Relaxed structures: Ga(010) on WC-ended W2C(110) (ζ-Fe2N structure)

The metal film is strained to fit the substrate, and the learned potential PET-MAD placed it. DFT then relaxed the substrate's upper half and the film's two nearest planes, with the rest of the film rigid.

The strained film alone (72 Ga atoms), relaxed in r2SCAN+rVV10:
72
Lattice="-7.6788 5.1952 0 -7.6788 -10.3903 0 0 0 31.8344" pbc="T T F"
Ga -11.542 -3.793 15.825
Ga -12.05 -1.282 15.978
Ga -9.555 -7.091 16.742
Ga -8.068 3.786 16.787
Ga -12.063 -6.076 16.882
Ga -7.368 1.122 16.987
Ga -8.539 -9.307 17.132
Ga -9.545 -4.578 17.247
Ga -3.557 -4.425 17.238
Ga -6.05 -7.678 17.535
Ga -6.931 -1.275 18.341
Ga -2.606 -0.226 18.634
Ga -9.435 2.412 18.585
Ga -6.087 3.068 18.563
Ga -7.959 -6.384 18.747
Ga -5.645 -4.967 18.743
Ga -11.735 -4.03 18.702
Ga -7.826 -3.611 18.743
Ga -4.506 -2.371 18.683
Ga -9.193 -0.167 18.715
Ga -5.148 0.514 18.691
Ga -11.012 -7.896 18.765
Ga -14.255 -4.776 18.768
Ga -11.327 -1.528 18.859
Ga -7.302 -9.515 21.11
Ga -11.142 -6.918 21.11
Ga -7.29 -6.927 21.11
Ga -4.743 -6.052 21.11
Ga -11.129 -4.329 21.11
Ga -8.582 -3.454 21.11
Ga -4.73 -3.463 21.11
Ga -2.183 -2.588 21.11
Ga -8.569 -0.866 21.11
Ga -6.023 0.009 21.11
Ga -2.17 0 21.11
Ga -6.01 2.598 21.11
Ga -9.222 -8.217 22.534
Ga -13.062 -5.619 22.534
Ga -9.209 -5.628 22.534
Ga -6.663 -4.753 22.534
Ga -13.049 -3.03 22.534
Ga -10.502 -2.155 22.534
Ga -6.65 -2.164 22.534
Ga -4.103 -1.29 22.534
Ga -10.489 0.433 22.534
Ga -7.942 1.308 22.534
Ga -4.09 1.299 22.534
Ga -7.93 3.897 22.534
Ga -8.569 -8.658 24.891
Ga -6.023 -7.784 24.891
Ga -12.409 -6.061 24.891
Ga -9.862 -5.186 24.891
Ga -6.01 -5.195 24.891
Ga -3.463 -4.32 24.891
Ga -9.849 -2.597 24.891
Ga -7.303 -1.723 24.891
Ga -3.45 -1.731 24.891
Ga -0.903 -0.857 24.891
Ga -7.29 0.866 24.891
Ga -4.743 1.741 24.891
Ga -10.489 -7.359 26.316
Ga -7.942 -6.485 26.316
Ga -14.329 -4.762 26.316
Ga -11.782 -3.887 26.316
Ga -7.929 -3.896 26.316
Ga -5.383 -3.021 26.316
Ga -11.769 -1.298 26.316
Ga -9.222 -0.424 26.316
Ga -5.37 -0.433 26.316
Ga -2.823 0.442 26.316
Ga -9.209 2.165 26.316
Ga -6.663 3.04 26.316

The substrate's slab alone (36 C and 72 W atoms), relaxed in r2SCAN+rVV10:
108
Lattice="-7.6788 5.1952 0 -7.6788 -10.3903 0 0 0 31.8344" pbc="T T F"
C -14.22 -3.981 5.5
C -6.541 -3.981 5.5
C -10.38 -3.813 5.501
C -6.541 1.214 5.5
C -10.38 1.382 5.501
C -2.702 1.382 5.501
W -8.481 -9.811 5.801
W -8.481 -4.616 5.801
W -12.321 -3.177 5.8
W -4.642 -3.177 5.8
W -8.481 0.579 5.801
W -4.642 2.018 5.8
C -11.707 -6.5 6.342
C -7.867 -6.488 6.342
C -11.707 -1.305 6.342
C -7.867 -1.293 6.342
C -4.028 -1.305 6.342
C -7.867 3.902 6.342
W -9.785 -7.328 6.638
W -13.625 -5.66 6.638
W -5.946 -5.66 6.638
W -9.785 -2.133 6.638
W -2.106 -2.133 6.638
W -5.946 -0.465 6.638
W -7.132 -8.162 7.411
W -10.972 -4.827 7.41
W -7.132 -2.967 7.411
W -10.972 0.368 7.41
W -3.293 0.368 7.41
W -7.132 2.228 7.411
W -12.086 -7.373 8.35
W -8.247 -5.615 8.35
W -12.086 -2.178 8.35
W -4.407 -2.178 8.35
W -8.247 -0.42 8.35
W -0.568 -0.42 8.35
W -9.476 -8.198 9.237
W -13.316 -4.79 9.237
W -5.637 -4.79 9.237
W -9.476 -3.002 9.237
W -5.637 0.405 9.237
W -9.476 2.193 9.237
C -7.544 -9.065 9.292
C -11.383 -3.923 9.292
C -7.544 -3.87 9.292
C -3.704 -3.923 9.292
C -7.544 1.325 9.292
C -3.705 1.272 9.292
W -6.804 -7.371 10.249
C -12.554 -6.494 10.202
C -8.715 -6.494 10.202
C -4.875 -6.494 10.202
W -10.644 -5.617 10.249
W -6.804 -2.176 10.249
C -8.715 -1.299 10.202
C -4.875 -1.299 10.202
C -1.036 -1.299 10.202
W -10.644 -0.421 10.249
W -2.965 -0.421 10.249
W -6.804 3.019 10.249
W -7.962 -9.984 11.168
W -7.962 -4.789 11.168
W -11.801 -3.004 11.168
W -4.122 -3.004 11.168
W -7.962 0.406 11.168
W -4.122 2.191 11.168
W -9.272 -7.364 12.062
W -13.111 -5.625 12.063
W -5.433 -5.625 12.063
W -9.272 -2.169 12.062
W -5.433 -0.43 12.063
W -9.272 3.026 12.062
C -8.489 -9.106 12.962
W -6.566 -8.114 13.004
W -10.406 -4.874 13.006
C -12.329 -3.883 12.962
C -8.489 -3.911 12.962
C -4.65 -3.883 12.962
W -6.566 -2.918 13.004
W -10.406 0.321 13.006
W -2.727 0.321 13.006
C -8.489 1.284 12.962
C -4.65 1.313 12.962
W -6.566 2.277 13.004
W -11.501 -7.367 13.973
W -7.659 -5.619 13.975
W -11.501 -2.172 13.973
W -3.822 -2.172 13.973
W -7.659 -0.424 13.975
W -7.659 4.771 13.975
W -9.084 -8.265 14.719
W -12.923 -4.722 14.721
W -5.245 -4.722 14.721
W -9.084 -3.07 14.719
W -5.245 0.473 14.721
W -9.084 2.125 14.719
W -6.266 -7.325 15.489
W -10.107 -5.668 15.486
W -6.266 -2.13 15.489
W -10.107 -0.473 15.486
W -2.429 -0.473 15.486
W -6.266 3.065 15.489
C -8.322 -6.655 15.747
C -12.165 -6.334 15.748
C -8.322 -1.46 15.747
C -12.165 -1.139 15.748
C -4.486 -1.139 15.748
C -8.322 3.735 15.747

The strained film alone (72 Ga atoms), relaxed in r2SCAN+rVV10:
72
Lattice="-7.6788 5.1952 0 -7.6788 -10.3903 0 0 0 31.8344" pbc="T T F"
Ga -7.316 -8.812 17.625
Ga -11.155 -6.215 17.625
Ga -8.669 -5.327 17.615
Ga -4.756 -5.349 17.625
Ga -8.596 -2.751 17.625
Ga -12.509 -2.729 17.615
Ga -6.11 -1.863 17.615
Ga -2.197 -1.886 17.625
Ga -9.949 0.734 17.615
Ga -6.036 0.712 17.625
Ga -3.55 1.6 17.615
Ga -7.389 4.198 17.615
Ga -9.249 -7.494 19.195
Ga -6.741 -6.643 19.194
Ga -13.088 -4.896 19.195
Ga -10.58 -4.046 19.194
Ga -6.689 -4.03 19.195
Ga -4.181 -3.18 19.194
Ga -10.529 -1.433 19.195
Ga -8.021 -0.582 19.194
Ga -4.13 -0.567 19.195
Ga -1.622 0.284 19.194
Ga -7.969 2.031 19.195
Ga -5.461 2.881 19.194
Ga -9.918 -7.063 21.608
Ga -6.065 -7.071 21.608
Ga -13.757 -4.465 21.608
Ga -9.905 -4.474 21.608
Ga -7.358 -3.599 21.608
Ga -3.506 -3.608 21.608
Ga -11.197 -1.002 21.608
Ga -7.345 -1.01 21.608
Ga -4.798 -0.136 21.608
Ga -0.946 -0.145 21.608
Ga -8.638 2.462 21.608
Ga -4.786 2.453 21.608
Ga -7.998 -8.361 23.033
Ga -11.837 -5.764 23.033
Ga -7.985 -5.773 23.033
Ga -5.438 -4.898 23.033
Ga -11.825 -3.175 23.033
Ga -9.278 -2.3 23.033
Ga -5.426 -2.309 23.033
Ga -2.879 -1.435 23.033
Ga -9.265 0.288 23.033
Ga -6.718 1.163 23.033
Ga -2.866 1.154 23.033
Ga -6.705 3.752 23.033
Ga -7.345 -8.803 25.39
Ga -11.185 -6.205 25.39
Ga -8.638 -5.331 25.39
Ga -4.786 -5.34 25.39
Ga -12.477 -2.733 25.39
Ga -8.625 -2.742 25.39
Ga -6.078 -1.867 25.39
Ga -2.226 -1.876 25.39
Ga -9.918 0.73 25.39
Ga -6.065 0.721 25.39
Ga -3.519 1.596 25.39
Ga -7.358 4.194 25.39
Ga -9.265 -7.504 26.815
Ga -6.718 -6.63 26.815
Ga -13.104 -4.907 26.815
Ga -10.558 -4.032 26.815
Ga -6.705 -4.041 26.815
Ga -4.159 -3.166 26.815
Ga -10.545 -1.443 26.815
Ga -7.998 -0.569 26.815
Ga -4.146 -0.577 26.815
Ga -1.599 0.297 26.815
Ga -7.985 2.02 26.815
Ga -5.438 2.895 26.815
